Relaxed structures: I4/m Nb5Se4(110) on Im-3m W(100)

4 cells of Nb5Se4(110) on 10 of W(100), with [001] along [02-1]; the film is strained by +2.5% and +0.9% in the plane and −1.2% along its normal. The learned potential PET-MAD placed the film on the substrate, for up to three pairs of terminations. DFT then relaxed up to 6 Å on each side of the interface, with the rest of the substrate held and the rest of the film rigid, and the same atoms of each slab alone.

The interface (40 Nb, 32 Se and 80 W atoms), relaxed in r2SCAN+rVV10:
152
Lattice="3.1589 6.3177 0 -12.6354 6.3177 0 0 0 38.4" pbc="T T F"
W -1.573 1.579 7.006
W -7.891 4.738 7.006
W -4.732 4.738 7.006
W -1.573 4.738 7.006
W 1.586 4.738 7.006
W -11.05 7.897 7.006
W -7.891 7.897 7.006
W -4.732 7.897 7.006
W -1.573 7.897 7.006
W -7.891 11.056 7.006
W -6.315 3.159 8.401
W -3.156 3.159 8.401
W 0.002 3.159 8.401
W -12.633 6.318 8.401
W -9.474 6.318 8.401
W -6.315 6.318 8.401
W -3.156 6.318 8.401
W 0.002 6.318 8.401
W -9.474 9.477 8.401
W -6.315 9.477 8.401
W -1.579 1.58 10.052
W -7.897 4.738 10.052
W -4.738 4.738 10.052
W -1.579 4.738 10.052
W 1.58 4.738 10.052
W -11.056 7.897 10.052
W -7.897 7.897 10.052
W -4.738 7.897 10.052
W -1.579 7.897 10.052
W -7.897 11.056 10.052
W 0 0 11.595
W -6.318 3.159 11.595
W -3.159 3.159 11.595
W 0 3.159 11.595
W -9.476 6.318 11.595
W -6.318 6.318 11.595
W -3.159 6.318 11.595
W 0 6.318 11.595
W -9.476 9.477 11.595
W -6.318 9.477 11.595
W -1.57 1.589 13.202
W -7.906 4.727 13.202
W -4.734 4.736 13.186
W -1.57 4.745 13.191
W 1.586 4.747 13.199
W -11.046 7.897 13.204
W -7.899 7.888 13.2
W -4.744 7.896 13.186
W -1.582 7.906 13.19
W -7.904 11.051 13.201
W -3.142 3.172 14.743
W 0.021 3.181 14.749
W -12.628 6.325 14.739
W -6.332 6.284 14.734
W -3.154 6.323 14.719
W 0.007 6.351 14.749
W -9.481 6.305 14.76
W -9.471 9.482 14.769
W -6.341 9.459 14.759
W -3.17 9.465 14.755
W -4.674 4.712 16.329
W -4.775 7.862 16.323
W -1.568 1.644 16.382
W -7.93 4.674 16.396
W -1.557 4.788 16.353
W 1.607 4.803 16.375
W -7.938 7.846 16.377
W -11.032 7.891 16.383
W -1.606 7.931 16.355
W -7.89 11.057 16.399
W -0.015 0.061 17.788
W 0.088 3.272 17.836
W -6.294 6.147 17.787
W -3.206 6.362 17.787
W -3.004 3.213 17.867
W -9.405 6.231 17.931
W -0.089 6.51 17.9
W -6.448 9.349 17.912
W -9.41 9.418 17.899
W -3.205 9.435 17.905
Nb -1.203 1.997 19.828
Se -5.51 4.689 19.829
Nb -8.154 4.167 19.877
Se -4.018 7.788 19.884
Se -11.11 9.113 19.902
Nb 0.633 5.313 20.074
Nb -6.724 7.112 20.133
Se -9.37 12.312 20.208
Se -0.539 7.738 20.463
Se -7.51 9.555 20.454
Se -2.002 4.567 20.581
Se -9.234 6.45 20.605
Nb -2.532 8.968 21.744
Nb -4.153 5.772 21.778
Nb -9.745 10.341 21.836
Nb -11.225 7.483 21.915
Nb 0.081 3.598 22.248
Nb -6.966 5.242 22.211
Nb 1.655 6.78 22.245
Nb -5.372 8.454 22.215
Nb -2.751 3.018 22.632
Nb -6.621 10.975 22.644
Nb -1.096 6.245 22.668
Nb -8.228 7.864 22.697
Se -3.253 7.337 23.748
Se -4.835 4.164 23.782
Se -8.801 12.014 23.758
Se -10.33 8.879 23.952
Nb -0.262 1.858 24.404
Nb 1.317 5.017 24.404
Nb -5.79 6.596 24.404
Nb -4.211 9.755 24.404
Se -1.298 4.357 24.553
Se -8.405 5.937 24.553
Se 0.281 7.516 24.553
Se -6.826 9.096 24.553
Se -4.828 6.108 26.781
Se -11.935 7.688 26.781
Se -3.248 9.267 26.781
Se -10.356 10.847 26.781
Nb -0.335 3.865 26.935
Nb -7.442 5.445 26.935
Nb 1.244 7.024 26.935
Nb -5.863 8.603 26.935
Se -2.853 3.15 27.535
Se -1.273 6.309 27.535
Se -8.381 7.888 27.535
Se -6.801 11.047 27.535
Nb -4.997 4.218 28.686
Nb -3.417 7.377 28.686
Nb -10.525 8.957 28.686
Nb -8.945 12.115 28.686
Nb -0.725 2.087 29.079
Nb 0.854 5.246 29.079
Nb -6.253 6.825 29.079
Nb -4.674 9.984 29.079
Nb -1.938 4.665 29.555
Nb -9.045 6.244 29.555
Nb -0.359 7.824 29.555
Nb -7.466 9.403 29.555
Se -4.012 5.699 30.75
Se -11.119 7.278 30.75
Se -2.432 8.858 30.75
Se -9.54 10.437 30.75
Nb 0.563 3.415 31.021
Nb -6.544 4.995 31.021
Nb 2.142 6.574 31.021
Nb -4.965 8.153 31.021
Se -1.997 2.718 31.459
Se -0.417 5.877 31.459
Se -7.525 7.457 31.459
Se -5.945 10.615 31.459

The strained slab of I4/m Nb5Se4(110) alone (40 Nb and 32 Se atoms), relaxed in r2SCAN+rVV10:
72
Lattice="3.1589 6.3177 0 -12.6354 6.3177 0 0 0 25.6" pbc="T T F"
Se 1.263 3.12 6.925
Se -5.838 4.711 6.925
Se 3.034 6.208 6.981
Se -4.088 7.759 6.981
Nb -1.247 2.236 7.41
Nb 0.468 5.68 7.423
Nb -6.637 7.25 7.41
Nb -5.205 10.13 7.423
Se -0.638 8.049 7.512
Se -7.763 9.592 7.513
Se -2.067 4.782 7.718
Se -9.167 6.38 7.717
Nb -4.227 5.766 8.864
Nb -11.25 7.516 8.864
Nb -2.611 9.102 8.884
Nb -9.79 10.538 8.885
Nb 0.123 3.676 9.379
Nb -6.967 5.289 9.379
Nb 1.806 6.828 9.42
Nb -5.321 8.369 9.42
Nb -2.702 3.024 9.71
Nb -0.985 6.346 9.693
Nb -8.14 7.941 9.712
Nb -6.608 10.895 9.693
Se -3.198 7.33 10.848
Se -8.725 12.071 10.848
Se -4.817 4.19 10.909
Se -10.343 8.932 10.909
Nb -0.227 1.896 11.548
Nb 1.353 5.055 11.548
Nb -5.755 6.634 11.548
Nb -4.175 9.793 11.548
Se -1.262 4.396 11.696
Se -8.37 5.975 11.696
Se 0.317 7.554 11.696
Se -6.79 9.134 11.696
Se -4.792 6.146 13.924
Se -11.9 7.726 13.924
Se -3.213 9.305 13.924
Se -10.32 10.885 13.924
Nb -0.299 3.903 14.079
Nb -7.407 5.483 14.079
Nb 1.28 7.062 14.079
Nb -5.827 8.642 14.079
Se -2.817 3.188 14.679
Se -1.238 6.347 14.679
Se -8.345 7.926 14.679
Se -6.766 11.085 14.679
Nb -4.961 4.256 15.829
Nb -3.382 7.415 15.829
Nb -10.489 8.995 15.829
Nb -8.91 12.153 15.829
Nb -0.69 2.125 16.222
Nb 0.89 5.284 16.222
Nb -6.218 6.864 16.222
Nb -4.638 10.022 16.222
Nb -1.902 4.703 16.698
Nb -9.01 6.282 16.698
Nb -0.323 7.862 16.698
Nb -7.43 9.441 16.698
Se -3.976 5.737 17.894
Se -11.084 7.316 17.894
Se -2.397 8.896 17.894
Se -9.504 10.475 17.894
Nb 0.599 3.453 18.165
Nb -6.509 5.033 18.165
Nb 2.178 6.612 18.165
Nb -4.929 8.191 18.165
Se -1.961 2.756 18.602
Se -0.382 5.915 18.602
Se -7.489 7.495 18.602
Se -5.91 10.653 18.602
